Relaxed structures: I4/mmm Ca4P2O(001) on P21/m HfSe3(001)

5 cells of Ca4P2O(001) on 5 of HfSe3(001), with [1-10] along [1-10]; the film is strained by +4.0% and −4.2% in the plane and +0.3% along its normal. The learned potential PET-MAD placed the film on the substrate, for up to three pairs of terminations. DFT then relaxed up to 6 Å on each side of the interface, with the rest of the substrate held and the rest of the film rigid, and the same atoms of each slab alone.

The interface (60 Ca, 30 Hf, 15 O, 30 P and 90 Se atoms), relaxed in r2SCAN+rVV10:
225
Lattice="3.723 5.3766 0 -11.1691 10.7531 0 0 0 61.44" pbc="T T F"
Se 0.925 2.143 6.711
Se -2.791 5.163 6.689
Se 0.932 5.163 6.689
Se -6.521 7.519 6.711
Se -2.799 7.519 6.711
Se 0.925 7.519 6.711
Se -10.237 10.54 6.689
Se -6.514 10.54 6.689
Se -2.791 10.54 6.689
Se -6.521 12.896 6.711
Hf -0.933 0.96 8.311
Hf -4.656 6.336 8.311
Hf -0.933 6.336 8.311
Hf -8.38 11.713 8.311
Hf -4.656 11.713 8.311
Se -0.93 3.65 9.301
Se -8.377 9.026 9.301
Se -4.654 9.026 9.301
Se -0.93 9.026 9.301
Se -8.377 14.403 9.301
Se -6.516 6.333 10.281
Se -2.793 6.333 10.281
Se 0.93 6.333 10.281
Se -10.239 11.709 10.281
Se -6.516 11.709 10.281
Hf -2.792 3.645 11.268
Hf 0.931 3.645 11.268
Hf -6.515 9.022 11.268
Hf -2.792 9.022 11.268
Hf -6.515 14.398 11.268
Se -0.931 2.452 12.865
Se -4.654 4.816 12.898
Se -0.931 4.816 12.898
Se 2.792 4.816 12.898
Se -4.654 7.828 12.865
Se -0.931 7.828 12.865
Se -8.377 10.193 12.898
Se -4.654 10.193 12.898
Se -8.377 13.205 12.865
Se -4.654 13.205 12.865
Se -2.792 3.378 16.14
Se 0.931 3.378 16.14
Se -6.515 6.39 16.108
Se -2.792 6.39 16.108
Se 0.931 6.39 16.108
Se -6.515 8.754 16.14
Se -2.792 8.754 16.14
Se -10.238 11.767 16.108
Se -6.515 11.767 16.108
Se -6.515 14.131 16.14
Hf -0.931 2.184 17.738
Hf -4.654 7.561 17.738
Hf -0.931 7.561 17.738
Hf -8.377 12.937 17.738
Hf -4.654 12.937 17.738
Se -4.654 4.875 18.717
Se -0.931 4.875 18.717
Se 2.792 4.875 18.717
Se -8.377 10.252 18.717
Se -4.654 10.252 18.717
Se 0.931 2.185 19.704
Se -6.515 7.561 19.704
Se -2.792 7.561 19.704
Se 0.931 7.561 19.704
Se -6.515 12.938 19.704
Hf -2.792 4.876 20.683
Hf 0.931 4.876 20.683
Hf -10.238 10.253 20.683
Hf -6.515 10.253 20.683
Hf -2.792 10.253 20.683
Se -0.931 3.683 22.281
Se -4.654 6.047 22.313
Se -0.931 6.047 22.313
Se 2.792 6.047 22.313
Se -8.377 9.059 22.281
Se -4.654 9.059 22.281
Se -0.931 9.059 22.281
Se -8.377 11.423 22.313
Se -4.654 11.423 22.313
Se -8.377 14.436 22.281
Se 0.931 2.244 25.523
Se -6.515 7.621 25.523
Se -2.792 7.621 25.523
Se 0.931 7.621 25.523
Se -6.515 12.998 25.523
Se -2.792 4.609 25.555
Se 0.931 4.609 25.555
Se -10.238 9.985 25.555
Se -6.515 9.985 25.555
Se -2.792 9.985 25.555
Hf -0.931 3.415 27.153
Hf -8.377 8.792 27.153
Hf -4.654 8.792 27.153
Hf -0.931 8.792 27.153
Hf -8.377 14.168 27.153
Se -0.928 6.106 28.147
Se 2.795 6.104 28.136
Se -4.638 6.104 28.174
Se -8.386 11.48 28.159
Se -4.66 11.481 28.182
Se -2.777 3.418 29.102
Se 0.923 3.414 29.095
Se -6.518 8.792 29.118
Se -2.786 8.791 29.112
Se -6.521 14.166 29.105
Hf 0.944 6.101 30.11
Hf -10.265 11.485 30.131
Hf -6.559 11.483 30.148
Hf -2.771 11.481 30.137
Hf -2.746 6.098 30.152
Se 2.76 4.767 31.649
Se -0.913 2.07 31.698
Se -4.643 4.759 31.675
Se -0.914 4.779 31.727
Se -4.617 7.367 31.706
Se -0.872 7.419 31.665
Se -8.439 10.201 31.706
Se -4.658 10.216 31.683
Se -4.661 12.766 31.679
Se -8.386 12.856 31.68
Ca 0.939 6.149 33.993
Ca -9.903 12.051 34.119
Ca -3.562 5.017 34.414
Ca -4.554 8.994 34.438
Ca -5.115 13.524 34.518
P -1.182 3.133 35.137
P -7.747 15.12 35.136
P -6.282 6.484 35.187
P -1.9 7.461 35.162
P -7.082 10.703 35.177
Ca 1.125 3.757 36.938
Ca 0.353 8.008 37.062
Ca -2.217 9.667 37.103
Ca -9.301 10.239 37.14
Ca -4.834 11.277 37.086
Ca -7.462 12.906 37.1
Ca -0.748 1.07 37.185
O -3.703 4.806 37.248
Ca -1.457 5.322 37.155
Ca -4.072 6.968 37.166
Ca -6.689 8.591 37.182
O -4.454 9.127 37.246
O -5.21 13.439 37.176
O 0.754 5.875 37.395
O -9.679 12.384 37.36
P -1.108 3.211 39.167
P -6.32 6.437 39.167
P -1.852 7.512 39.167
P -7.065 10.738 39.167
P -7.809 15.04 39.167
Ca -3.713 4.824 39.729
Ca 0.754 5.9 39.729
Ca -4.458 9.126 39.729
Ca -9.67 12.352 39.729
Ca -5.203 13.427 39.729
Ca -1.108 3.212 42.036
Ca -6.32 6.438 42.036
Ca -1.852 7.513 42.036
Ca -7.064 10.739 42.036
Ca -7.809 15.04 42.036
P -3.713 4.825 42.598
P 0.754 5.901 42.598
P -4.458 9.127 42.598
P -9.67 12.352 42.598
P -5.203 13.428 42.598
Ca -0.736 1.061 44.646
O -1.107 3.212 44.647
Ca 1.127 3.749 44.648
Ca -1.48 5.362 44.646
O -6.319 6.438 44.647
Ca -4.085 6.975 44.648
O -1.852 7.513 44.647
Ca 0.382 8.051 44.648
Ca -6.692 8.588 44.646
Ca -2.225 9.664 44.646
Ca -9.298 10.201 44.648
O -7.064 10.739 44.647
Ca -4.83 11.277 44.648
Ca -7.437 12.889 44.646
O -7.808 15.04 44.647
P -3.714 4.824 46.697
P 0.754 5.899 46.697
P -4.459 9.125 46.697
P -9.671 12.351 46.697
P -5.203 13.427 46.697
Ca -1.107 3.211 47.258
Ca -6.32 6.437 47.258
Ca -1.852 7.513 47.258
Ca -7.064 10.739 47.258
Ca -7.809 15.04 47.258
Ca -3.714 4.825 49.565
Ca 0.754 5.9 49.565
Ca -4.458 9.126 49.565
Ca -9.671 12.352 49.565
Ca -5.203 13.427 49.565
P -1.107 3.212 50.128
P -6.319 6.438 50.128
P -1.852 7.514 50.128
P -7.064 10.739 50.128
P -7.809 15.041 50.128
Ca -0.735 1.058 52.202
Ca 1.128 3.748 52.176
O -3.715 4.823 52.238
Ca -1.479 5.359 52.202
O 0.753 5.898 52.238
Ca -4.084 6.974 52.176
Ca 0.383 8.049 52.176
Ca -6.691 8.585 52.202
O -4.459 9.124 52.238
Ca -2.224 9.661 52.202
Ca -9.296 10.2 52.176
Ca -4.829 11.275 52.176
O -9.671 12.35 52.238
Ca -7.436 12.887 52.202
O -5.204 13.426 52.238
P -1.115 3.205 54.255
P -6.327 6.431 54.255
P -1.86 7.506 54.255
P -7.072 10.732 54.255
P -7.817 15.034 54.255
Ca -3.713 4.832 54.705
Ca 0.755 5.908 54.705
Ca -4.457 9.134 54.705
Ca -9.67 12.36 54.705
Ca -5.202 13.435 54.705

The strained slab of I4/mmm Ca4P2O(001) alone (60 Ca, 15 O and 30 P atoms), relaxed in r2SCAN+rVV10:
105
Lattice="3.723 5.3766 0 -11.1691 10.7531 0 0 0 33.6" pbc="T T F"
Ca -3.698 4.84 6.763
Ca 0.768 5.915 6.763
Ca -4.446 9.136 6.763
Ca -9.677 12.341 6.763
Ca -5.201 13.427 6.763
P -1.111 3.204 7.208
P -6.321 6.431 7.205
P -1.854 7.505 7.207
P -7.064 10.738 7.206
P -7.805 15.044 7.206
O -3.71 4.825 9.203
Ca -1.476 5.362 9.248
O 0.758 5.9 9.204
Ca -6.688 8.584 9.241
O -4.455 9.126 9.199
Ca -2.22 9.664 9.244
O -9.668 12.351 9.201
Ca -7.435 12.893 9.243
O -5.2 13.427 9.198
Ca -0.732 1.057 9.253
Ca 1.125 3.748 9.269
Ca -4.082 6.976 9.278
Ca 0.385 8.051 9.276
Ca -9.289 10.202 9.278
Ca -4.832 11.275 9.279
P -1.104 3.212 11.325
P -6.316 6.438 11.325
P -1.848 7.513 11.325
P -7.061 10.739 11.325
P -7.805 15.04 11.325
Ca -3.709 4.825 11.887
Ca 0.758 5.9 11.887
Ca -4.454 9.126 11.887
Ca -9.666 12.352 11.887
Ca -5.199 13.428 11.887
Ca -1.103 3.213 14.194
Ca -6.316 6.439 14.194
Ca -1.848 7.514 14.194
Ca -7.06 10.74 14.194
Ca -7.805 15.041 14.194
P -3.709 4.826 14.756
P 0.759 5.901 14.756
P -4.454 9.127 14.756
P -9.666 12.353 14.756
P -5.198 13.428 14.756
Ca -0.731 1.062 16.804
O -1.103 3.212 16.805
Ca 1.131 3.75 16.806
Ca -1.476 5.363 16.804
O -6.315 6.439 16.805
Ca -4.081 6.976 16.806
O -1.847 7.514 16.805
Ca 0.387 8.051 16.806
Ca -6.688 8.589 16.804
Ca -2.22 9.664 16.804
Ca -9.293 10.202 16.806
O -7.059 10.74 16.805
Ca -4.826 11.277 16.806
Ca -7.433 12.89 16.804
O -7.804 15.041 16.805
P -3.71 4.825 18.855
P 0.758 5.9 18.855
P -4.454 9.126 18.855
P -9.667 12.352 18.855
P -5.199 13.427 18.855
Ca -1.103 3.212 19.416
Ca -6.315 6.438 19.416
Ca -1.848 7.513 19.416
Ca -7.06 10.739 19.416
Ca -7.805 15.04 19.416
Ca -3.709 4.825 21.723
Ca 0.758 5.901 21.723
Ca -4.454 9.127 21.723
Ca -9.666 12.353 21.723
Ca -5.199 13.428 21.723
P -1.103 3.213 22.286
P -6.315 6.439 22.286
P -1.848 7.514 22.286
P -7.06 10.74 22.286
P -7.804 15.041 22.286
Ca 1.132 3.749 24.334
Ca -4.08 6.975 24.334
Ca 0.388 8.05 24.334
Ca -9.292 10.201 24.334
Ca -4.824 11.276 24.334
Ca -0.73 1.059 24.36
O -3.71 4.824 24.396
Ca -1.475 5.36 24.36
O 0.757 5.899 24.396
Ca -6.687 8.586 24.36
O -4.455 9.125 24.396
Ca -2.219 9.661 24.36
O -9.667 12.351 24.396
Ca -7.432 12.887 24.36
O -5.199 13.426 24.396
P -1.111 3.206 26.413
P -6.323 6.432 26.413
P -1.856 7.507 26.413
P -7.068 10.733 26.413
P -7.812 15.034 26.413
Ca -3.709 4.833 26.863
Ca 0.759 5.908 26.863
Ca -4.453 9.134 26.863
Ca -9.665 12.36 26.863
Ca -5.198 13.436 26.863
